Relaxed structures from a DFT study of MoOCl4 adsorbed on bare Cu2O(111)

They can include metastable forms and reference structures, such as a clean host or a free molecule. Learned potentials proposed many of the starting structures, and made any amorphous part.

A slab (Cl4Cu64MoO33), relaxed in r2SCAN+rVV10 with the first 48 atoms held:
102
Lattice="11.9648 0 0 -5.9824 10.3618 0 0 0 30" pbc="T T F"
O 3.5 1.739 5
O 9.482 1.739 5
O 0.509 6.92 5
O 6.491 6.92 5
Cu -1.04 2.603 5.627
Cu 4.942 2.603 5.627
Cu -4.031 7.784 5.627
Cu 1.951 7.784 5.627
Cu 3.378 0.077 5.687
Cu 9.361 0.077 5.687
Cu 2.124 2.662 5.716
Cu 8.107 2.662 5.716
Cu 0.387 5.258 5.687
Cu 6.369 5.258 5.687
Cu -0.867 7.843 5.716
Cu 5.116 7.843 5.716
O 0.505 3.472 6.111
O 6.487 3.472 6.111
O -2.486 8.653 6.111
O 3.496 8.653 6.111
Cu -2.011 4.684 6.224
Cu 3.971 4.684 6.224
Cu -5.002 9.865 6.224
Cu 0.98 9.865 6.224
O -0.15 0.395 7.472
O 5.833 0.395 7.472
O -3.141 5.576 7.472
O 2.841 5.576 7.472
Cu 0.05 3.676 7.914
Cu 6.032 3.676 7.914
Cu -2.941 8.857 7.914
Cu 3.041 8.857 7.914
Cu 1.334 1.229 8.211
Cu 4.325 1.218 8.158
Cu 7.316 1.229 8.211
Cu 10.307 1.218 8.158
Cu -1.658 6.41 8.211
Cu 1.334 6.399 8.158
Cu 4.325 6.41 8.211
Cu 7.316 6.399 8.158
Cu 2.772 3.872 8.253
Cu 8.754 3.872 8.253
Cu -0.219 9.053 8.253
Cu 5.763 9.053 8.253
O 2.842 2.11 8.836
O 8.824 2.11 8.836
O -0.149 7.291 8.836
O 5.833 7.291 8.836
O 5.751 3.989 9.723
O 2.719 8.92 9.75
O -0.241 3.752 9.755
O -3.229 8.975 9.753
Cu -0.255 2.01 10.417
Cu 5.766 2.261 10.403
Cu -1.728 4.664 10.42
Cu -1.738 9.916 10.352
Cu 1.254 9.887 10.352
Cu 1.28 4.613 10.45
Cu 4.254 4.748 10.521
Cu 7.26 4.769 10.469
Cu 2.744 7.229 10.527
Cu -3.2 7.277 10.521
Cu 4.218 9.748 10.473
Cu -4.728 9.82 10.453
Cu 8.563 1.887 10.612
Cu 2.983 2.09 10.656
Cu -0.244 7.202 10.656
Cu 5.801 7.377 10.662
O 5.752 0.493 10.913
O 11.69 0.292 11.117
O -3.179 5.538 11.198
O 2.724 5.514 11.241
O 8.428 1.755 12.419
O 3.088 2.073 12.483
Cu -0.249 5.166 12.466
O -0.338 7.018 12.478
O 5.785 7.534 12.487
Cu 10.099 2.502 12.577
Cu 1.356 2.742 12.588
Cu -0.218 9.949 12.584
Cu 4.518 3.163 12.84
Cu 3.09 0.277 12.907
Cu 0.158 0.431 12.933
Cu 7.189 3.031 12.872
Cu 5.889 5.743 12.861
Cu 4.119 8.199 12.884
Cu -4.588 8.348 12.898
Cu 8.358 0.002 12.964
Cu 8.969 5.085 13.008
Cu 2.235 5.197 13.017
Cu 1.152 7.947 13.009
Cu -1.748 8.076 12.96
O -0.35 3.374 13.099
O 5.904 4.087 13.525
O -3.098 9.013 13.646
O 2.603 8.739 13.684
O -2.07 4.801 14.587
Cl 0.412 1.183 14.933
Mo -0.987 3.495 14.984
Cl 1.341 4.827 14.951
Cl 9.249 2.026 15.452
Cl -0.503 3.601 17.199

A slab (Cl4Cu64MoO33), relaxed in r2SCAN+rVV10 with the first 48 atoms held:
102
Lattice="11.9648 0 0 -5.9824 10.3618 0 0 0 30" pbc="T T F"
O 3.5 1.739 5
O 9.482 1.739 5
O 0.509 6.92 5
O 6.491 6.92 5
Cu -1.04 2.603 5.627
Cu 4.942 2.603 5.627
Cu -4.031 7.784 5.627
Cu 1.951 7.784 5.627
Cu 3.378 0.077 5.687
Cu 9.361 0.077 5.687
Cu 2.124 2.662 5.716
Cu 8.107 2.662 5.716
Cu 0.387 5.258 5.687
Cu 6.369 5.258 5.687
Cu -0.867 7.843 5.716
Cu 5.116 7.843 5.716
O 0.505 3.472 6.111
O 6.487 3.472 6.111
O -2.486 8.653 6.111
O 3.496 8.653 6.111
Cu -2.011 4.684 6.224
Cu 3.971 4.684 6.224
Cu -5.002 9.865 6.224
Cu 0.98 9.865 6.224
O -0.15 0.395 7.472
O 5.833 0.395 7.472
O -3.141 5.576 7.472
O 2.841 5.576 7.472
Cu 0.05 3.676 7.914
Cu 6.032 3.676 7.914
Cu -2.941 8.857 7.914
Cu 3.041 8.857 7.914
Cu 1.334 1.229 8.211
Cu 4.325 1.218 8.158
Cu 7.316 1.229 8.211
Cu 10.307 1.218 8.158
Cu -1.658 6.41 8.211
Cu 1.334 6.399 8.158
Cu 4.325 6.41 8.211
Cu 7.316 6.399 8.158
Cu 2.772 3.872 8.253
Cu 8.754 3.872 8.253
Cu -0.219 9.053 8.253
Cu 5.763 9.053 8.253
O 2.842 2.11 8.836
O 8.824 2.11 8.836
O -0.149 7.291 8.836
O 5.833 7.291 8.836
O -0.153 3.839 9.743
O 5.679 3.851 9.733
O -3.273 9.009 9.739
O 2.688 9.043 9.746
Cu -3.199 7.24 10.312
Cu 5.718 2.135 10.446
Cu -1.654 4.657 10.449
Cu 7.227 4.654 10.363
Cu -4.748 9.882 10.442
Cu 4.179 9.914 10.429
Cu -0.21 2.134 10.459
Cu 1.311 4.702 10.475
Cu 4.236 4.749 10.488
Cu 2.688 7.355 10.513
Cu -1.799 9.872 10.467
Cu 1.211 9.905 10.457
Cu -0.46 7.245 10.625
Cu 2.839 2.084 10.665
Cu 8.825 2.157 10.659
Cu 5.61 7.314 10.658
O 8.76 5.487 10.97
O 5.688 0.395 11.107
O 11.688 0.391 11.065
O 2.754 5.629 11.181
O -0.64 7.274 12.434
O 2.897 2.032 12.494
O 8.797 2.189 12.485
Cu 7.985 6.224 12.525
O 5.314 7.422 12.473
Cu 1.015 8.177 12.469
Cu 8.636 0.387 12.832
Cu -1.557 3.002 12.817
Cu 1.367 2.983 12.822
Cu 4.416 3.003 12.834
Cu 7.224 3.076 12.822
Cu -0.296 5.512 12.811
Cu 11.394 0.164 12.874
Cu 2.655 0.251 12.871
Cu 5.603 5.656 12.878
Cu -2.221 8.075 12.921
Cu 5.841 0.628 12.95
Cu 2.399 5.934 12.981
Cu 3.78 8.324 13.023
Cu 6.871 8.246 13.053
O -0.084 3.837 13.408
O 5.799 3.972 13.445
O -3.578 9.004 13.63
O 2.189 9.121 13.636
Cl 5.074 9.906 14.847
Cl 6.029 0.316 15.064
Cl 2.439 6.391 15.086
Mo 1.36 8.629 15.343
Cl -0.611 7.513 15.718
O 2.161 9.086 16.713

A slab (Cl4Cu64MoO33), relaxed in r2SCAN+rVV10 with the first 48 atoms held:
102
Lattice="11.9648 0 0 -5.9824 10.3618 0 0 0 30" pbc="T T F"
O 3.5 1.739 5
O 9.482 1.739 5
O 0.509 6.92 5
O 6.491 6.92 5
Cu -1.04 2.603 5.627
Cu 4.942 2.603 5.627
Cu -4.031 7.784 5.627
Cu 1.951 7.784 5.627
Cu 3.378 0.077 5.687
Cu 9.361 0.077 5.687
Cu 2.124 2.662 5.716
Cu 8.107 2.662 5.716
Cu 0.387 5.258 5.687
Cu 6.369 5.258 5.687
Cu -0.867 7.843 5.716
Cu 5.116 7.843 5.716
O 0.505 3.472 6.111
O 6.487 3.472 6.111
O -2.486 8.653 6.111
O 3.496 8.653 6.111
Cu -2.011 4.684 6.224
Cu 3.971 4.684 6.224
Cu -5.002 9.865 6.224
Cu 0.98 9.865 6.224
O -0.15 0.395 7.472
O 5.833 0.395 7.472
O -3.141 5.576 7.472
O 2.841 5.576 7.472
Cu 0.05 3.676 7.914
Cu 6.032 3.676 7.914
Cu -2.941 8.857 7.914
Cu 3.041 8.857 7.914
Cu 1.334 1.229 8.211
Cu 4.325 1.218 8.158
Cu 7.316 1.229 8.211
Cu 10.307 1.218 8.158
Cu -1.658 6.41 8.211
Cu 1.334 6.399 8.158
Cu 4.325 6.41 8.211
Cu 7.316 6.399 8.158
Cu 2.772 3.872 8.253
Cu 8.754 3.872 8.253
Cu -0.219 9.053 8.253
Cu 5.763 9.053 8.253
O 2.842 2.11 8.836
O 8.824 2.11 8.836
O -0.149 7.291 8.836
O 5.833 7.291 8.836
O 5.69 3.932 9.717
O -3.205 9 9.748
O 2.744 8.961 9.747
O -0.236 3.763 9.76
Cu -1.699 9.933 10.323
Cu 5.759 2.225 10.439
Cu -1.723 4.627 10.45
Cu 7.214 4.706 10.43
Cu -3.202 7.28 10.44
Cu 4.234 9.835 10.434
Cu 1.293 9.919 10.384
Cu -0.235 2.052 10.468
Cu 1.243 4.603 10.505
Cu 4.218 4.75 10.48
Cu 2.721 7.265 10.512
Cu -4.694 9.825 10.488
Cu 2.925 1.914 10.638
Cu 8.685 2.111 10.655
Cu -0.152 7.109 10.661
Cu 5.753 7.341 10.663
O 5.788 0.471 10.982
O 11.728 0.321 11.113
O 8.744 5.534 11.053
O 2.695 5.534 11.186
O 2.948 1.792 12.45
O 8.609 2.119 12.479
Cu 1.328 2.748 12.469
O -0.158 6.859 12.483
O 5.698 7.461 12.489
Cu -0.427 9.803 12.548
Cu 8.615 0.318 12.843
Cu 10.242 2.905 12.831
Cu 4.309 2.965 12.822
Cu 7.107 3.116 12.806
Cu 5.655 5.661 12.824
Cu 4.101 8.289 12.841
Cu 3.044 0.014 12.909
Cu -2.906 5.379 12.866
Cu 1.224 7.994 12.897
Cu -4.596 8.139 12.851
Cu 11.437 0.357 12.954
Cu -0.174 5.08 13.025
Cu 2.594 5.07 12.984
Cu -1.646 7.814 13.024
O 5.657 3.98 13.414
O 2.581 9.003 13.478
O -0.075 3.304 13.635
O -3.073 8.728 13.596
Cl -2.274 5.324 14.859
Cl -0.386 0.685 15.068
Cl 2.168 4.882 15.086
Mo 0.759 2.833 15.346
Cl 2.706 1.673 15.72
O -0.023 3.305 16.72

A slab (Cl4Cu64MoO33), relaxed in r2SCAN+rVV10 with the first 48 atoms held:
102
Lattice="11.9648 0 0 -5.9824 10.3618 0 0 0 30" pbc="T T F"
O 3.5 1.739 5
O 9.482 1.739 5
O 0.509 6.92 5
O 6.491 6.92 5
Cu -1.04 2.603 5.627
Cu 4.942 2.603 5.627
Cu -4.031 7.784 5.627
Cu 1.951 7.784 5.627
Cu 3.378 0.077 5.687
Cu 9.361 0.077 5.687
Cu 2.124 2.662 5.716
Cu 8.107 2.662 5.716
Cu 0.387 5.258 5.687
Cu 6.369 5.258 5.687
Cu -0.867 7.843 5.716
Cu 5.116 7.843 5.716
O 0.505 3.472 6.111
O 6.487 3.472 6.111
O -2.486 8.653 6.111
O 3.496 8.653 6.111
Cu -2.011 4.684 6.224
Cu 3.971 4.684 6.224
Cu -5.002 9.865 6.224
Cu 0.98 9.865 6.224
O -0.15 0.395 7.472
O 5.833 0.395 7.472
O -3.141 5.576 7.472
O 2.841 5.576 7.472
Cu 0.05 3.676 7.914
Cu 6.032 3.676 7.914
Cu -2.941 8.857 7.914
Cu 3.041 8.857 7.914
Cu 1.334 1.229 8.211
Cu 4.325 1.218 8.158
Cu 7.316 1.229 8.211
Cu 10.307 1.218 8.158
Cu -1.658 6.41 8.211
Cu 1.334 6.399 8.158
Cu 4.325 6.41 8.211
Cu 7.316 6.399 8.158
Cu 2.772 3.872 8.253
Cu 8.754 3.872 8.253
Cu -0.219 9.053 8.253
Cu 5.763 9.053 8.253
O 2.842 2.11 8.836
O 8.824 2.11 8.836
O -0.149 7.291 8.836
O 5.833 7.291 8.836
O -0.264 3.757 9.742
O 5.754 3.845 9.744
O -3.257 9.104 9.718
O 2.725 8.925 9.752
Cu 7.269 4.761 10.315
Cu -1.702 4.721 10.396
Cu -3.222 7.388 10.432
Cu 1.27 9.848 10.428
Cu -1.739 9.906 10.425
Cu -0.293 2.051 10.48
Cu 5.775 2.137 10.456
Cu 1.218 4.622 10.463
Cu 4.245 4.639 10.474
Cu 2.736 7.213 10.462
Cu 4.203 9.76 10.502
Cu -4.754 9.91 10.455
Cu 5.858 7.093 10.646
Cu 8.712 1.921 10.655
Cu 2.79 2.209 10.663
Cu -0.206 7.16 10.662
O -3.187 5.636 10.996
O 5.77 0.392 11.061
O 2.727 5.487 11.131
O 11.657 0.321 11.152
O 8.646 1.63 12.473
O 2.725 2.272 12.494
Cu 8.47 4.577 12.538
O 5.863 6.957 12.464
O -0.312 7.125 12.484
Cu 4.251 7.945 12.451
Cu 2.716 0.452 12.718
Cu 7.286 8.091 12.693
Cu -1.81 8.19 12.665
Cu 1.078 3.01 12.822
Cu -0.417 5.329 12.826
Cu -0.101 10.305 12.849
Cu 10.089 2.703 12.879
Cu 4.349 2.994 12.942
Cu 2.706 10.186 12.854
Cu 5.982 5.196 12.989
Cu 2.67 5.52 12.982
Cu 5.473 10.321 12.961
Cu 7.215 2.622 13.054
Cu 1.242 7.925 13.127
O -3.28 9.091 13.174
O -0.476 3.65 13.459
O 5.861 3.562 13.728
O 2.926 8.529 13.708
Cl 0.114 9.619 14.816
Cl 2.64 5.822 15.1
Cl 5.214 9.989 15.062
Mo 3.787 8 15.381
Cl 5.71 6.805 15.789
O 3.015 8.522 16.743

A slab (Cl4Cu64MoO33), relaxed in r2SCAN+rVV10 with the first 48 atoms held:
102
Lattice="11.9648 0 0 -5.9824 10.3618 0 0 0 30" pbc="T T F"
O 3.5 1.739 5
O 9.482 1.739 5
O 0.509 6.92 5
O 6.491 6.92 5
Cu -1.04 2.603 5.627
Cu 4.942 2.603 5.627
Cu -4.031 7.784 5.627
Cu 1.951 7.784 5.627
Cu 3.378 0.077 5.687
Cu 9.361 0.077 5.687
Cu 2.124 2.662 5.716
Cu 8.107 2.662 5.716
Cu 0.387 5.258 5.687
Cu 6.369 5.258 5.687
Cu -0.867 7.843 5.716
Cu 5.116 7.843 5.716
O 0.505 3.472 6.111
O 6.487 3.472 6.111
O -2.486 8.653 6.111
O 3.496 8.653 6.111
Cu -2.011 4.684 6.224
Cu 3.971 4.684 6.224
Cu -5.002 9.865 6.224
Cu 0.98 9.865 6.224
O -0.15 0.395 7.472
O 5.833 0.395 7.472
O -3.141 5.576 7.472
O 2.841 5.576 7.472
Cu 0.05 3.676 7.914
Cu 6.032 3.676 7.914
Cu -2.941 8.857 7.914
Cu 3.041 8.857 7.914
Cu 1.334 1.229 8.211
Cu 4.325 1.218 8.158
Cu 7.316 1.229 8.211
Cu 10.307 1.218 8.158
Cu -1.658 6.41 8.211
Cu 1.334 6.399 8.158
Cu 4.325 6.41 8.211
Cu 7.316 6.399 8.158
Cu 2.772 3.872 8.253
Cu 8.754 3.872 8.253
Cu -0.219 9.053 8.253
Cu 5.763 9.053 8.253
O 2.842 2.11 8.836
O 8.824 2.11 8.836
O -0.149 7.291 8.836
O 5.833 7.291 8.836
O 5.812 3.956 9.732
O -3.298 8.963 9.742
O -0.262 3.72 9.754
O 2.766 9.006 9.751
Cu -1.793 9.889 10.328
Cu 1.259 9.917 10.337
Cu 5.775 2.222 10.408
Cu 1.238 4.585 10.431
Cu 4.292 4.741 10.425
Cu 2.744 7.279 10.425
Cu -0.223 2.008 10.49
Cu -1.72 4.613 10.502
Cu 7.307 4.762 10.483
Cu -3.208 7.283 10.546
Cu 4.271 9.84 10.471
Cu 2.931 1.952 10.644
Cu 8.583 1.961 10.633
Cu -0.268 7.105 10.649
Cu -4.743 9.822 10.562
Cu 5.744 7.443 10.658
O 5.709 0.443 10.893
O 2.728 5.527 11.016
O -3.157 5.557 11.237
O 11.714 0.326 11.282
Cu 10.171 2.75 12.418
O 3.087 1.87 12.451
O 8.468 1.874 12.452
O -0.342 6.829 12.46
O 5.601 7.583 12.483
Cu -0.308 9.785 12.494
Cu 1.5 2.78 12.734
Cu 7.096 3.047 12.75
Cu 4.412 3.082 12.758
Cu 2.495 5.332 12.842
Cu 5.656 5.782 12.773
Cu 3.088 0.08 12.888
Cu 8.309 0.091 12.889
Cu -0.196 5.038 12.878
Cu -1.765 7.875 12.95
Cu -4.691 8.254 12.852
Cu 3.951 8.25 12.922
Cu 10.948 0.254 13.014
Cu 9.044 4.951 12.991
Cu 1.071 7.858 13.03
O 5.766 4.101 13.327
O -0.198 3.242 13.38
O -3.149 8.804 13.585
O 2.422 8.833 13.662
O 10.45 0.837 14.749
Cl 1.875 5.364 14.841
Cl 9.395 4.141 14.976
Mo -0.766 2.361 15.06
Cl 1.428 1.641 15.302
Cl -0.841 2.82 17.288

A slab (Cl4Cu64MoO33), relaxed in r2SCAN+rVV10 with the first 48 atoms held:
102
Lattice="11.9648 0 0 -5.9824 10.3618 0 0 0 30" pbc="T T F"
O 3.5 1.739 5
O 9.482 1.739 5
O 0.509 6.92 5
O 6.491 6.92 5
Cu -1.04 2.603 5.627
Cu 4.942 2.603 5.627
Cu -4.031 7.784 5.627
Cu 1.951 7.784 5.627
Cu 3.378 0.077 5.687
Cu 9.361 0.077 5.687
Cu 2.124 2.662 5.716
Cu 8.107 2.662 5.716
Cu 0.387 5.258 5.687
Cu 6.369 5.258 5.687
Cu -0.867 7.843 5.716
Cu 5.116 7.843 5.716
O 0.505 3.472 6.111
O 6.487 3.472 6.111
O -2.486 8.653 6.111
O 3.496 8.653 6.111
Cu -2.011 4.684 6.224
Cu 3.971 4.684 6.224
Cu -5.002 9.865 6.224
Cu 0.98 9.865 6.224
O -0.15 0.395 7.472
O 5.833 0.395 7.472
O -3.141 5.576 7.472
O 2.841 5.576 7.472
Cu 0.05 3.676 7.914
Cu 6.032 3.676 7.914
Cu -2.941 8.857 7.914
Cu 3.041 8.857 7.914
Cu 1.334 1.229 8.211
Cu 4.325 1.218 8.158
Cu 7.316 1.229 8.211
Cu 10.307 1.218 8.158
Cu -1.658 6.41 8.211
Cu 1.334 6.399 8.158
Cu 4.325 6.41 8.211
Cu 7.316 6.399 8.158
Cu 2.772 3.872 8.253
Cu 8.754 3.872 8.253
Cu -0.219 9.053 8.253
Cu 5.763 9.053 8.253
O 2.842 2.11 8.836
O 8.824 2.11 8.836
O -0.149 7.291 8.836
O 5.833 7.291 8.836
O -0.265 3.759 9.745
O 5.764 3.981 9.729
O -3.242 8.958 9.754
O 2.746 8.955 9.755
Cu -1.753 9.903 10.348
Cu -0.249 2.016 10.414
Cu 5.762 2.246 10.398
Cu 1.266 4.619 10.422
Cu -1.754 4.659 10.436
Cu 1.254 9.89 10.352
Cu 4.258 4.757 10.496
Cu 7.265 4.764 10.498
Cu -3.205 7.268 10.54
Cu 2.752 7.258 10.519
Cu -4.725 9.828 10.463
Cu 4.238 9.791 10.492
Cu 8.537 1.92 10.611
Cu 2.992 2.075 10.651
Cu -0.221 7.195 10.653
Cu 5.785 7.426 10.66
O 5.734 0.476 10.913
O 11.715 0.308 11.16
O 2.721 5.528 11.192
O -3.19 5.545 11.251
O 8.352 1.797 12.411
O 3.083 2.053 12.474
Cu -0.229 5.144 12.462
O -0.289 6.997 12.471
O 5.76 7.616 12.481
Cu 10.029 2.542 12.603
Cu 1.367 2.755 12.612
Cu -0.219 9.951 12.594
Cu 5.817 5.825 12.836
Cu 3.095 0.264 12.924
Cu 7.14 3.084 12.864
Cu 4.463 3.19 12.853
Cu 4.099 8.263 12.905
Cu -4.59 8.379 12.899
Cu 8.335 0.056 12.987
Cu 0.177 0.494 12.977
Cu 2.284 5.18 12.98
Cu -1.709 8.038 12.961
Cu 1.171 7.96 13.017
O -0.356 3.361 13.079
Cu -2.829 5.183 13.054
O 5.845 4.162 13.463
O -3.065 8.982 13.626
O 2.587 8.794 13.708
O -1.909 4.916 14.66
Cl 0.579 1.254 14.955
Cl 1.482 4.837 14.966
Mo -0.807 3.636 15.072
Cl 9.415 2.101 15.382
Cl -0.363 3.614 17.302

A slab (Cl4Cu64MoO33), relaxed in r2SCAN+rVV10 with the first 48 atoms held:
102
Lattice="11.9648 0 0 -5.9824 10.3618 0 0 0 30" pbc="T T F"
O 3.5 1.739 5
O 9.482 1.739 5
O 0.509 6.92 5
O 6.491 6.92 5
Cu -1.04 2.603 5.627
Cu 4.942 2.603 5.627
Cu -4.031 7.784 5.627
Cu 1.951 7.784 5.627
Cu 3.378 0.077 5.687
Cu 9.361 0.077 5.687
Cu 2.124 2.662 5.716
Cu 8.107 2.662 5.716
Cu 0.387 5.258 5.687
Cu 6.369 5.258 5.687
Cu -0.867 7.843 5.716
Cu 5.116 7.843 5.716
O 0.505 3.472 6.111
O 6.487 3.472 6.111
O -2.486 8.653 6.111
O 3.496 8.653 6.111
Cu -2.011 4.684 6.224
Cu 3.971 4.684 6.224
Cu -5.002 9.865 6.224
Cu 0.98 9.865 6.224
O -0.15 0.395 7.472
O 5.833 0.395 7.472
O -3.141 5.576 7.472
O 2.841 5.576 7.472
Cu 0.05 3.676 7.914
Cu 6.032 3.676 7.914
Cu -2.941 8.857 7.914
Cu 3.041 8.857 7.914
Cu 1.334 1.229 8.211
Cu 4.325 1.218 8.158
Cu 7.316 1.229 8.211
Cu 10.307 1.218 8.158
Cu -1.658 6.41 8.211
Cu 1.334 6.399 8.158
Cu 4.325 6.41 8.211
Cu 7.316 6.399 8.158
Cu 2.772 3.872 8.253
Cu 8.754 3.872 8.253
Cu -0.219 9.053 8.253
Cu 5.763 9.053 8.253
O 2.842 2.11 8.836
O 8.824 2.11 8.836
O -0.149 7.291 8.836
O 5.833 7.291 8.836
O -0.26 3.757 9.746
O 5.752 3.84 9.745
O -3.262 9.123 9.718
O 2.739 8.914 9.755
Cu 7.262 4.76 10.321
Cu -1.704 4.726 10.388
Cu -3.221 7.407 10.426
Cu 1.277 9.823 10.436
Cu -1.739 9.91 10.428
Cu -0.293 2.059 10.503
Cu 5.77 2.131 10.456
Cu 1.222 4.625 10.461
Cu 4.248 4.635 10.488
Cu 2.742 7.204 10.469
Cu 4.22 9.75 10.5
Cu -4.758 9.93 10.456
Cu 5.872 7.101 10.644
Cu 8.752 1.915 10.653
Cu 2.778 2.227 10.661
Cu -0.25 7.164 10.658
O -3.195 5.653 10.972
O 5.779 0.382 11.055
O 2.729 5.481 11.146
O 11.657 0.326 11.174
O 8.695 1.618 12.468
O 2.723 2.324 12.49
Cu 8.569 4.569 12.517
O 5.917 6.959 12.46
O -0.409 7.113 12.476
Cu 4.283 7.883 12.498
Cu 2.706 0.511 12.734
Cu -4.666 8.131 12.716
Cu -1.849 8.241 12.692
Cu 10.12 2.698 12.916
Cu 4.377 2.999 12.908
Cu 1.08 3.058 12.859
Cu 6.042 5.186 12.944
Cu -0.491 5.316 12.851
Cu 2.72 10.184 12.87
Cu -0.1 10.328 12.851
Cu 7.264 2.62 13.029
Cu 2.474 5.513 12.988
Cu 1.166 7.939 13.016
Cu 5.463 10.287 12.974
O -3.296 9.161 13.221
O -0.473 3.656 13.541
O 2.873 8.476 13.627
O 5.898 3.554 13.683
Cl 0.103 9.711 14.837
Cl 2.471 5.856 15.109
Cl 5.133 9.986 15.074
Mo 3.675 7.993 15.366
Cl 5.575 6.771 15.772
O 2.917 8.527 16.733
